Relaxed structures from a DFT study of one Cd atom on free-standing pristine monolayer InSe

They can include metastable forms and reference structures, such as a clean host or a free molecule. Learned potentials proposed many of the starting structures, and made any amorphous part.

A slab (CdIn32Se32), relaxed in r2SCAN+rVV10:
65
Lattice="16.0297 0 0 -8.0149 13.8821 0 0 0 19" pbc="T T F"
Se 2.001 1.153 5.537
Se 6.012 1.15 5.53
Se 10.015 1.152 5.53
Se 14.028 1.152 5.538
Se -0.002 4.621 5.534
Se 4.005 4.628 5.528
Se 8.012 4.625 5.524
Se 12.021 4.63 5.526
Se -2.005 8.097 5.534
Se 2.002 8.096 5.535
Se 6.007 8.097 5.526
Se 10.02 8.097 5.525
Se -4.01 11.567 5.539
Se 0 11.566 5.535
Se 4.009 11.567 5.542
Se 8.014 11.572 5.539
In -0.001 2.311 6.813
In 4.01 2.315 6.803
In 8.013 2.312 6.804
In 12.019 2.315 6.8
In -2.006 5.782 6.806
In 2.002 5.781 6.807
In 6.011 5.784 6.802
In 10.015 5.784 6.799
In -4.011 9.251 6.809
In -0.001 9.254 6.81
In 4.007 9.251 6.81
In 8.013 9.253 6.799
In -6.011 12.725 6.817
In -2.003 12.723 6.813
In 2.001 12.725 6.813
In 6.01 12.724 6.819
In -0.003 2.315 9.603
In 4.012 2.317 9.588
In 8.013 2.316 9.59
In 12.014 2.32 9.585
In -2.009 5.786 9.593
In 2.002 5.782 9.593
In 6.006 5.786 9.587
In 10.016 5.785 9.585
In 8.013 9.248 9.584
In -4.01 9.257 9.596
In -0.001 9.255 9.595
In 4.008 9.256 9.596
In -6.013 12.726 9.606
In -2.007 12.727 9.6
In 2.003 12.729 9.6
In 6.009 12.727 9.608
Se 2.009 1.164 10.882
Se 6.012 1.161 10.869
Se 10.015 1.163 10.868
Se 14.015 1.165 10.883
Se -0.005 4.631 10.873
Se 4.008 4.629 10.867
Se 8.011 4.63 10.861
Se 12.016 4.63 10.865
Se -2.006 8.099 10.869
Se 2.003 8.097 10.869
Se 6.012 8.097 10.867
Se 10.015 8.096 10.865
Se -4.009 11.57 10.879
Se -0.002 11.569 10.871
Se 4.004 11.569 10.879
Se 8.013 11.56 10.882
Cd -0.003 0.016 13.476

A slab (CdIn32Se32), relaxed in r2SCAN+rVV10:
65
Lattice="16.0297 0 0 -8.0149 13.8821 0 0 0 19" pbc="T T F"
Se 2.001 1.157 5.444
Se 6.01 1.154 5.44
Se 10.016 1.155 5.44
Se 14.026 1.156 5.445
Se -0.002 4.623 5.444
Se 4.008 4.627 5.437
Se 8.013 4.626 5.442
Se 12.018 4.627 5.437
Se -2.005 8.098 5.439
Se 2.002 8.098 5.44
Se 6.01 8.097 5.443
Se 10.016 8.097 5.443
Se -4.007 11.566 5.44
Se -0.001 11.567 5.44
Se 4.004 11.566 5.44
Se 8.013 11.565 5.437
In -0.002 2.312 6.721
In 4.007 2.314 6.715
In 8.013 2.311 6.716
In 12.02 2.314 6.714
In -2.008 5.783 6.713
In 2.004 5.782 6.714
In 6.009 5.783 6.717
In 10.017 5.783 6.717
In -4.009 9.253 6.716
In -0.002 9.254 6.715
In 4.006 9.253 6.716
In 8.013 9.256 6.718
In -6.013 12.722 6.714
In -2.005 12.723 6.717
In 2.002 12.724 6.717
In 6.01 12.721 6.715
In -0.002 2.311 9.51
In 4.008 2.311 9.502
In 8.014 2.313 9.502
In 12.019 2.312 9.501
In -2.006 5.785 9.5
In 2.001 5.784 9.5
In 6.008 5.782 9.504
In 10.017 5.782 9.504
In -4.009 9.253 9.503
In -0.001 9.252 9.502
In 4.006 9.253 9.502
In 8.014 9.253 9.505
In -6.011 12.722 9.5
In -2.006 12.723 9.503
In 2.002 12.724 9.503
In 6.008 12.722 9.501
Se 2.004 1.154 10.787
Se 6.011 1.155 10.778
Se 10.017 1.156 10.778
Se 14.022 1.154 10.788
Se -0.003 4.628 10.787
Se 4.004 4.625 10.779
Se 8.013 4.626 10.779
Se 12.022 4.625 10.779
Se -2.005 8.096 10.778
Se 2.003 8.095 10.778
Se 6.009 8.096 10.779
Se 10.018 8.096 10.779
Se -4.009 11.566 10.779
Se -0.001 11.566 10.778
Se 4.006 11.566 10.778
Se 8.014 11.569 10.779
Cd 0 2.315 13.563

A slab (CdIn32Se32), relaxed in r2SCAN+rVV10:
65
Lattice="16.0297 0 0 -8.0149 13.8821 0 0 0 19" pbc="T T F"
Se 1.974 1.173 5.537
Se 5.975 1.173 5.537
Se 9.988 1.17 5.519
Se 13.99 1.17 5.518
Se 3.975 4.642 5.534
Se 7.981 4.65 5.52
Se 11.99 4.645 5.52
Se -0.03 4.651 5.518
Se -2.031 8.117 5.52
Se 1.972 8.117 5.531
Se 5.979 8.116 5.531
Se 9.982 8.116 5.52
Se -4.04 11.59 5.537
Se -0.035 11.588 5.535
Se 3.975 11.586 5.531
Se 7.986 11.588 5.534
In -0.04 2.336 6.793
In 3.974 2.331 6.815
In 7.988 2.335 6.795
In 11.99 2.331 6.794
In -2.035 5.803 6.794
In 1.971 5.802 6.804
In 5.98 5.802 6.804
In 9.986 5.802 6.795
In -4.04 9.267 6.795
In -0.033 9.272 6.805
In 3.976 9.273 6.807
In 7.984 9.272 6.805
In -6.042 12.744 6.815
In -2.037 12.744 6.814
In 1.972 12.745 6.805
In 5.979 12.744 6.804
In -0.039 2.336 9.579
In 3.976 2.332 9.605
In 7.989 2.335 9.581
In 11.99 2.332 9.58
In -2.036 5.802 9.58
In 1.97 5.801 9.591
In 5.981 5.801 9.591
In 9.987 5.802 9.582
In -4.039 9.266 9.581
In -0.033 9.272 9.592
In 3.976 9.273 9.592
In 7.985 9.272 9.592
In -6.043 12.743 9.604
In -2.036 12.743 9.604
In 1.972 12.745 9.591
In 5.979 12.745 9.591
Se 1.961 1.181 10.878
Se 5.989 1.18 10.881
Se 9.989 1.178 10.861
Se 13.992 1.179 10.86
Se -0.036 4.645 10.86
Se 3.975 4.647 10.873
Se 7.987 4.645 10.861
Se 11.991 4.645 10.856
Se -2.037 8.112 10.861
Se 1.971 8.115 10.867
Se 5.981 8.115 10.867
Se 9.989 8.112 10.861
Se -4.039 11.575 10.881
Se -0.031 11.586 10.873
Se 3.976 11.587 10.866
Se 7.981 11.586 10.873
Cd 3.954 0.029 13.482

A slab (CdIn32Se32), relaxed in r2SCAN+rVV10:
65
Lattice="16.0297 0 0 -8.0149 13.8821 0 0 0 19" pbc="T T F"
Se 8.19 11.467 6.637
Se 12.056 4.672 6.694
Se -0.021 11.516 6.695
Se 2.04 1.109 6.787
Se 6.02 1.127 6.781
Se 14.058 1.135 6.816
Se 10.01 1.161 6.808
Se 0.024 4.625 6.771
Se 4.034 4.611 6.795
Se 8.044 4.633 6.78
Se -1.964 8.075 6.813
Se 2.017 8.077 6.772
Se 6.07 8.09 6.786
Se 10.071 8.066 6.804
Se -3.954 11.538 6.804
Se 4.042 11.551 6.815
In 0.045 2.308 8.037
In 12.029 2.385 8.021
In 4.035 9.218 8.036
In 6.247 12.588 7.98
In 1.946 12.684 8.021
In 4.025 2.29 8.064
In 7.997 2.323 8.053
In 10.071 5.75 8.058
In -1.988 5.751 8.062
In 2.023 5.772 8.06
In 6.04 5.779 8.063
In -3.965 9.23 8.083
In 8.078 9.239 8.071
In 0.036 9.257 8.062
In -5.967 12.677 8.071
In -1.948 12.696 8.059
In 4.283 13.721 9.821
In 0.012 2.304 10.81
In 4.008 2.294 10.85
In 7.983 2.332 10.829
In 2.019 5.775 10.847
In 6.028 5.793 10.849
In 4.022 9.249 10.809
Cd 6.536 12.424 10.84
In 11.991 2.623 10.858
In -1.981 5.773 10.862
In 10.051 5.778 10.855
In -3.969 9.232 10.866
In 0.02 9.24 10.863
In 8.089 9.24 10.877
In 1.719 12.597 10.859
In -5.962 12.668 10.877
In -1.983 12.699 10.856
Se 13.974 1.129 11.924
Se 4.005 11.628 11.924
Se 10.026 1.152 12
Se 1.998 1.128 12.108
Se 6.016 1.138 12.124
Se 0.022 4.604 12.121
Se 4.027 4.615 12.116
Se 8.033 4.632 12.124
Se -1.964 8.075 12.134
Se 2.036 8.09 12.121
Se 6.033 8.116 12.107
Se 10.069 8.057 12.14
Se -3.948 11.544 12.141
Se 12.044 4.777 12.293
Se -0.12 11.474 12.293
Se 8.293 11.407 12.363

A slab (CdIn32Se32), relaxed in r2SCAN+rVV10:
65
Lattice="16.0297 0 0 -8.0149 13.8821 0 0 0 19" pbc="T T F"
Se -0.002 4.747 6.698
Se -3.904 11.509 6.697
Se 3.902 11.51 6.698
Se 6.017 1.146 6.828
Se 10.009 1.147 6.828
Se 4 4.641 6.828
Se 8.012 4.628 6.834
Se 12.026 4.641 6.827
Se -2.002 8.1 6.834
Se 2 8.1 6.835
Se 5.996 8.098 6.828
Se 10.03 8.098 6.828
Se -0.001 11.567 6.835
Se 2.021 1.168 6.874
Se 14.005 1.168 6.873
Se 8.014 11.548 6.873
In 4.033 2.331 8.108
In 8.012 2.309 8.105
In 11.993 2.33 8.105
In -0.002 2.497 8.053
In -1.991 5.789 8.099
In 1.987 5.789 8.099
In 6.005 5.788 8.105
In 10.02 5.788 8.103
In 8.013 9.226 8.106
In -3.998 9.266 8.098
In -0.002 9.256 8.108
In 3.995 9.267 8.098
In -5.853 12.633 8.055
In 5.851 12.635 8.055
In -2.009 12.711 8.1
In 2.006 12.712 8.101
Cd -0.001 0.001 9.505
In 4.034 2.329 10.886
In 8.014 2.309 10.89
In 11.994 2.329 10.884
In -0.002 2.513 10.93
In -1.991 5.79 10.897
In 1.986 5.789 10.898
In 6.005 5.787 10.889
In 10.021 5.786 10.887
In 8.014 9.223 10.885
In -3.997 9.265 10.897
In -0.001 9.254 10.891
In 3.994 9.265 10.897
In -5.843 12.627 10.931
In 5.839 12.626 10.932
In -2.009 12.709 10.899
In 2.005 12.71 10.899
Se 2.015 1.165 12.106
Se 14.011 1.165 12.106
Se 8.013 11.552 12.107
Se 6.017 1.146 12.167
Se 10.011 1.147 12.166
Se 4 4.638 12.166
Se 8.013 4.628 12.16
Se 12.026 4.638 12.166
Se -2.003 8.099 12.164
Se 2.001 8.099 12.164
Se 5.998 8.097 12.166
Se 10.029 8.097 12.165
Se -0.002 11.566 12.164
Se -0.002 4.753 12.303
Se -3.902 11.506 12.302
Se 3.898 11.506 12.303

A slab (CdIn32Se32), relaxed in r2SCAN+rVV10:
65
Lattice="16.0297 0 0 -8.0149 13.8821 0 0 0 19" pbc="T T F"
Se 8.013 11.801 6.638
Se 3.951 4.665 6.694
Se 12.074 4.665 6.696
Se 2.003 1.247 6.805
Se 5.989 1.209 6.78
Se 10.038 1.209 6.78
Se 14.024 1.248 6.805
Se 8.013 4.647 6.808
Se -0.002 4.702 6.813
Se -1.995 8.149 6.771
Se 1.991 8.149 6.771
Se 6.011 8.167 6.811
Se 10.015 8.167 6.813
Se -0.001 11.63 6.794
Se -4.032 11.653 6.786
Se 4.03 11.654 6.788
In 5.945 5.786 8.019
In 10.08 5.786 8.022
In -3.991 9.327 8.036
In 3.988 9.326 8.036
In 8.012 9.554 7.976
In 8.014 2.323 8.053
In -0.001 2.392 8.083
In 4.009 2.406 8.059
In 12.018 2.406 8.059
In -2.026 5.844 8.062
In 2.023 5.844 8.061
In -0.002 9.307 8.06
In -6.032 12.816 8.072
In -2.016 12.782 8.063
In 2.013 12.782 8.064
In 6.029 12.817 8.073
In 8.018 7.287 9.826
In 8.014 2.307 10.829
In -4.012 9.298 10.809
In -0.002 9.302 10.847
In 4.009 9.298 10.809
Cd 8.007 9.894 10.827
In -2.021 12.765 10.849
In 2.019 12.765 10.85
In -0.001 2.387 10.866
In 3.995 2.374 10.856
In 12.033 2.373 10.856
In 5.756 5.634 10.857
In 10.275 5.632 10.861
In -2.002 5.838 10.863
In 2.001 5.838 10.862
In -6.037 12.824 10.878
In 6.035 12.825 10.879
Se 6.062 8.097 11.924
Se 9.964 8.097 11.922
Se 8.014 4.668 11.998
Se 2.012 1.249 12.14
Se 5.997 1.2 12.124
Se 10.031 1.2 12.124
Se 14.016 1.249 12.142
Se 0 4.702 12.134
Se -2.014 8.159 12.121
Se 2.011 8.159 12.12
Se -4.035 11.607 12.107
Se -0.001 11.621 12.116
Se 4.033 11.607 12.107
Se 3.866 4.601 12.293
Se 12.164 4.599 12.295
Se 8.014 11.915 12.362

A slab (CdIn32Se32), relaxed in r2SCAN+rVV10:
65
Lattice="16.0297 0 0 -8.0149 13.8821 0 0 0 19" pbc="T T F"
Se 7.812 11.465 6.637
Se 3.947 4.668 6.698
Se -0.007 11.515 6.696
Se 1.943 1.134 6.816
Se 9.983 1.126 6.782
Se 13.962 1.109 6.785
Se 5.993 1.161 6.81
Se -0.05 4.624 6.773
Se 7.959 4.632 6.782
Se 11.969 4.61 6.797
Se -2.043 8.075 6.774
Se 1.938 8.073 6.815
Se 5.932 8.063 6.805
Se 9.932 8.09 6.789
Se -4.068 11.549 6.814
Se 3.926 11.536 6.805
In -0.074 2.307 8.036
In 3.973 2.38 8.024
In -4.061 9.217 8.037
In -6.273 12.586 7.978
In -1.974 12.683 8.023
In 8.006 2.322 8.055
In 11.977 2.289 8.065
In 1.962 5.749 8.065
In 5.932 5.748 8.061
In -2.049 5.77 8.062
In 9.963 5.779 8.066
In 3.939 9.227 8.083
In 7.923 9.239 8.073
In -0.063 9.256 8.064
In 1.92 12.694 8.06
In 5.94 12.677 8.069
In -4.31 13.719 9.824
In -0.039 2.302 10.809
In 8.021 2.33 10.831
In -2.045 5.772 10.849
In -4.047 9.249 10.81
Cd -6.568 12.421 10.834
In 11.995 2.293 10.851
In 4.012 2.624 10.861
In 1.954 5.772 10.865
In 5.953 5.777 10.858
In 9.975 5.792 10.852
In -0.047 9.239 10.865
In 3.944 9.23 10.867
In 7.914 9.242 10.879
In -1.745 12.595 10.861
In 1.956 12.697 10.857
In 5.935 12.668 10.876
Se 2.03 1.125 11.922
Se -4.032 11.628 11.923
Se 5.976 1.151 12.001
Se 9.988 1.136 12.125
Se 14.005 1.127 12.108
Se -0.048 4.601 12.123
Se 7.971 4.63 12.127
Se 11.976 4.614 12.118
Se -2.062 8.088 12.122
Se 1.938 8.074 12.136
Se 5.935 8.057 12.143
Se 9.971 8.116 12.108
Se 3.923 11.543 12.14
Se 3.959 4.778 12.297
Se 0.093 11.473 12.296
Se 7.709 11.409 12.363

A slab (CdIn32Se32), relaxed in r2SCAN+rVV10:
65
Lattice="16.0297 0 0 -8.0149 13.8821 0 0 0 19" pbc="T T F"
Se 1.971 1.265 6.697
Se -1.954 8.065 6.698
Se 5.896 8.064 6.697
Se 5.972 1.193 6.8
Se 9.986 1.172 6.81
Se 14 1.193 6.8
Se -0.029 4.644 6.826
Se 3.971 4.644 6.826
Se 7.961 4.638 6.8
Se 12.011 4.638 6.801
Se 1.971 8.109 6.826
Se 9.986 8.068 6.784
Se -4 11.606 6.782
Se -0.018 11.567 6.8
Se 3.96 11.567 6.8
Se 7.942 11.606 6.783
In -3.941 9.215 7.991
In 7.883 9.213 7.991
In -6.044 12.85 7.994
In -0.015 2.326 8.083
In 3.957 2.326 8.083
In 7.979 2.332 8.081
In 11.994 2.331 8.082
In -2.029 5.814 8.084
In 1.971 5.799 8.099
In 5.972 5.814 8.084
In 9.986 5.768 8.061
In -0.042 9.256 8.083
In 3.985 9.256 8.084
In 1.971 12.735 8.081
In -2.008 12.757 8.06
In 5.951 12.757 8.06
Cd 9.986 10.425 9.568
In 9.986 5.774 10.839
In -2.013 12.754 10.838
In 5.956 12.754 10.838
In -0.017 2.34 10.882
In 3.96 2.34 10.882
In 7.979 2.331 10.866
In 11.993 2.331 10.867
In -2.019 5.806 10.883
In 1.971 5.8 10.882
In 5.962 5.806 10.883
In -3.807 9.138 10.868
In 7.749 9.137 10.868
In -0.03 9.253 10.882
In 3.973 9.252 10.882
In 1.971 12.736 10.866
In -6.043 13.011 10.867
Se 9.987 8.126 12.015
Se -4.051 11.579 12.015
Se 7.994 11.578 12.014
Se 5.974 1.173 12.136
Se 9.986 1.172 12.139
Se 13.999 1.173 12.137
Se 7.979 4.646 12.137
Se 11.993 4.647 12.138
Se -0.035 11.579 12.137
Se 3.977 11.579 12.137
Se -0.032 4.643 12.155
Se 3.974 4.643 12.155
Se 1.971 8.113 12.155
Se 1.971 1.321 12.303
Se -1.908 8.04 12.3
Se 5.851 8.039 12.302

A slab (CdIn32Se32), relaxed in r2SCAN+rVV10:
65
Lattice="16.0297 0 0 -8.0149 13.8821 0 0 0 19" pbc="T T F"
Se 8.025 11.912 6.637
Se 3.875 4.592 6.705
Se 12.173 4.594 6.706
Se 2.022 1.242 6.858
Se 6.008 1.192 6.875
Se 10.042 1.193 6.876
Se 14.027 1.242 6.86
Se 0.009 4.695 6.866
Se -2.003 8.152 6.88
Se 2.023 8.152 6.878
Se -4.025 11.6 6.893
Se 0.01 11.614 6.884
Se 4.045 11.6 6.892
Se 8.024 4.66 6.999
Se 6.073 8.089 7.079
Se 9.977 8.089 7.076
In 0.011 2.38 8.134
In 4.005 2.366 8.144
In 12.044 2.368 8.144
In 5.766 5.623 8.141
In 10.281 5.624 8.14
In -1.992 5.832 8.137
In 2.011 5.831 8.137
In -6.027 12.819 8.123
In 2.03 12.758 8.149
In 6.046 12.818 8.123
In 8.025 2.3 8.17
In -4.001 9.291 8.191
In 0.011 9.295 8.152
In 4.02 9.292 8.192
Cd 8.023 9.885 8.163
In -2.01 12.758 8.15
In 8.026 7.284 9.179
In 8.025 2.316 10.946
In 0.01 2.386 10.917
In 4.021 2.399 10.941
In 12.029 2.4 10.94
In -2.015 5.837 10.938
In 2.034 5.837 10.937
In 0.011 9.3 10.94
In -6.02 12.812 10.929
In -2.004 12.775 10.936
In 2.024 12.775 10.935
In 6.039 12.81 10.929
In 5.957 5.778 10.978
In 10.09 5.779 10.978
In -3.981 9.32 10.964
In 3.999 9.321 10.964
In 8.026 9.55 11.023
Se 2.015 1.242 12.196
Se 6 1.202 12.219
Se 10.049 1.202 12.218
Se 14.035 1.242 12.195
Se 8.024 4.64 12.192
Se 0.01 4.696 12.186
Se -1.983 8.143 12.228
Se 2.003 8.142 12.229
Se 6.023 8.16 12.184
Se 10.026 8.16 12.188
Se -4.021 11.647 12.213
Se 0.01 11.623 12.205
Se 4.039 11.647 12.214
Se 3.963 4.658 12.305
Se 12.085 4.659 12.304
Se 8.025 11.795 12.363

A slab (CdIn32Se32), relaxed in r2SCAN+rVV10:
65
Lattice="16.0297 0 0 -8.0149 13.8821 0 0 0 19" pbc="T T F"
Se 1.988 1.331 6.695
Se -1.893 8.045 6.702
Se 5.866 8.043 6.698
Se -0.015 4.65 6.848
Se 3.99 4.65 6.846
Se 1.988 8.119 6.848
Se 5.991 1.18 6.863
Se 10.004 1.177 6.862
Se 14.017 1.179 6.864
Se 7.996 4.651 6.863
Se 12.011 4.652 6.864
Se -0.017 11.584 6.864
Se 3.996 11.584 6.864
Se 10.002 8.128 6.982
Se -4.034 11.586 6.985
Se 8.015 11.582 6.99
In -0.001 2.346 8.12
In 3.978 2.346 8.118
In 7.997 2.336 8.134
In 12.011 2.336 8.135
In -2.003 5.812 8.12
In 1.988 5.807 8.121
In 5.979 5.811 8.118
In -3.795 9.142 8.131
In 7.767 9.136 8.133
In -0.014 9.259 8.12
In 3.991 9.257 8.12
In 1.989 12.741 8.134
In -6.024 13.022 8.131
In 10.004 5.777 8.163
In -1.996 12.76 8.162
In 5.975 12.759 8.162
Cd 10 10.436 9.429
In 0.002 2.333 10.919
In 3.975 2.334 10.918
In 7.996 2.337 10.919
In 12.012 2.337 10.92
In -2.013 5.821 10.919
In 1.988 5.807 10.903
In 5.99 5.82 10.918
In 10.003 5.773 10.941
In -0.026 9.264 10.918
In 4.002 9.262 10.918
In 1.988 12.741 10.919
In -1.991 12.764 10.939
In 5.968 12.763 10.94
In -3.93 9.222 11.007
In 7.903 9.22 11.008
In -6.025 12.861 11.005
Se 5.989 1.2 12.2
Se 10.003 1.178 12.19
Se 14.017 1.199 12.201
Se 7.978 4.643 12.201
Se 12.028 4.644 12.201
Se -0.012 4.651 12.177
Se 3.988 4.652 12.176
Se 1.988 8.117 12.177
Se 10.003 8.073 12.219
Se -3.984 11.615 12.217
Se -0.001 11.574 12.2
Se 3.978 11.574 12.201
Se 7.962 11.614 12.215
Se 1.989 1.274 12.305
Se -1.941 8.075 12.3
Se 5.915 8.072 12.303

A slab (CdIn32Se32), relaxed in r2SCAN+rVV10:
65
Lattice="16.0297 0 0 -8.0149 13.8821 0 0 0 19" pbc="T T F"
Se 2.098 1.113 6.267
Se 6.097 1.115 6.297
Se 4.104 4.649 6.286
Se 0.038 4.68 6.266
Se 2.04 8.142 6.297
Se 8.11 4.642 6.361
Se -1.991 8.068 6.406
Se 6.1 8.122 6.361
Se -3.997 11.543 6.405
Se 0.029 11.551 6.394
Se 10.044 8.079 6.468
Se 10.14 1.146 6.562
Se 14.074 1.151 6.595
Se 12.065 4.499 6.582
Se 4.088 11.627 6.562
Se 7.955 11.618 6.582
In 4.09 2.313 7.523
In 0.177 2.382 7.55
In 2.073 5.804 7.523
In 8.036 2.326 7.619
In 6.091 5.797 7.614
In 4.059 9.215 7.62
In -1.93 5.756 7.682
In 10.063 5.762 7.749
In -3.97 9.243 7.707
In 0.037 9.227 7.651
In 8.047 9.254 7.749
In -1.979 12.72 7.651
In -5.969 12.752 7.682
In 1.989 12.683 7.758
In 12.11 2.24 7.979
In 6.02 12.786 7.978
In 4.146 2.337 10.301
In 0.284 2.445 10.295
In 2.122 5.838 10.3
In 7.931 2.333 10.382
In 6.116 5.81 10.405
In 4.01 9.119 10.382
In 0.008 9.188 10.444
In -2.028 12.714 10.444
In -1.933 5.726 10.463
In 10.083 5.742 10.54
In -3.986 9.233 10.488
In 8.04 9.281 10.539
In 1.894 12.628 10.531
In -5.996 12.764 10.462
In 11.933 2.107 10.806
In 5.814 12.699 10.804
Se 4.085 4.638 11.597
Se 2.233 1.213 11.653
Se 6.006 1.151 11.701
Se 8.04 4.601 11.744
Se 0.192 4.745 11.655
Se -1.991 8.038 11.734
Se 2.025 8.043 11.701
Se 6.031 8.082 11.744
Se -4.023 11.559 11.734
Se 9.719 1.076 11.774
Se 12.118 4.564 11.815
Se 10.05 8.082 11.785
Se 3.816 11.297 11.774
Se -0.109 11.471 11.764
Se 8.036 11.632 11.814
Cd 14.965 1.655 12.408
Se 12.829 0.432 12.734

A slab (CdIn32Se32), relaxed in r2SCAN+rVV10:
65
Lattice="16.0297 0 0 -8.0149 13.8821 0 0 0 19" pbc="T T F"
Se 13.855 1.024 6.637
Se 6.034 1.074 6.695
Se 1.974 8.11 6.694
Se 1.972 1.107 6.815
Se 9.969 1.095 6.803
Se 11.99 4.548 6.787
Se -0.028 4.573 6.817
Se 4.02 4.601 6.808
Se 8.009 4.566 6.78
Se -2.024 8.064 6.771
Se 5.986 8.072 6.781
Se 9.996 8.05 6.795
Se -4.017 11.516 6.771
Se -0.036 11.514 6.812
Se 3.958 11.505 6.803
Se 7.96 11.528 6.786
In -0.232 2.144 7.981
In 4.067 2.241 8.022
In -2.045 5.746 8.036
In 2.001 5.824 8.021
In -6.035 12.657 8.036
In 11.982 2.234 8.071
In 7.962 2.253 8.058
In 10.004 5.729 8.063
In 6.033 5.762 8.053
In -4.023 9.211 8.06
In -0.011 9.19 8.062
In 3.959 9.189 8.058
In 7.99 9.218 8.063
In -2.036 12.696 8.062
In 1.965 12.669 8.082
In 5.951 12.678 8.07
In 1.73 3.281 9.823
Cd -0.518 1.974 10.84
In -2.01 5.743 10.809
In 10.023 5.733 10.849
In 6.047 5.771 10.829
In -4.018 9.214 10.847
In 8.002 9.232 10.849
In -6.02 12.688 10.809
In 4.295 2.154 10.859
In 11.978 2.225 10.876
In 7.998 2.256 10.855
In 2.041 6.065 10.859
In -0.018 9.212 10.862
In 3.979 9.218 10.855
In -2.02 12.679 10.862
In 1.97 12.672 10.865
In 5.941 12.68 10.876
Se 2.01 1.184 11.925
Se 0.059 4.567 11.921
Se 4.004 4.591 12
Se 9.964 1.101 12.139
Se 8.015 4.577 12.123
Se 12.032 4.567 12.107
Se -2.022 8.042 12.121
Se 5.997 8.072 12.123
Se 10.003 8.055 12.115
Se -4.034 11.529 12.121
Se -0.035 11.514 12.133
Se 3.961 11.497 12.14
Se 7.997 11.556 12.106
Se 6.135 1.031 12.292
Se 1.987 8.218 12.294
Se 13.751 0.964 12.363
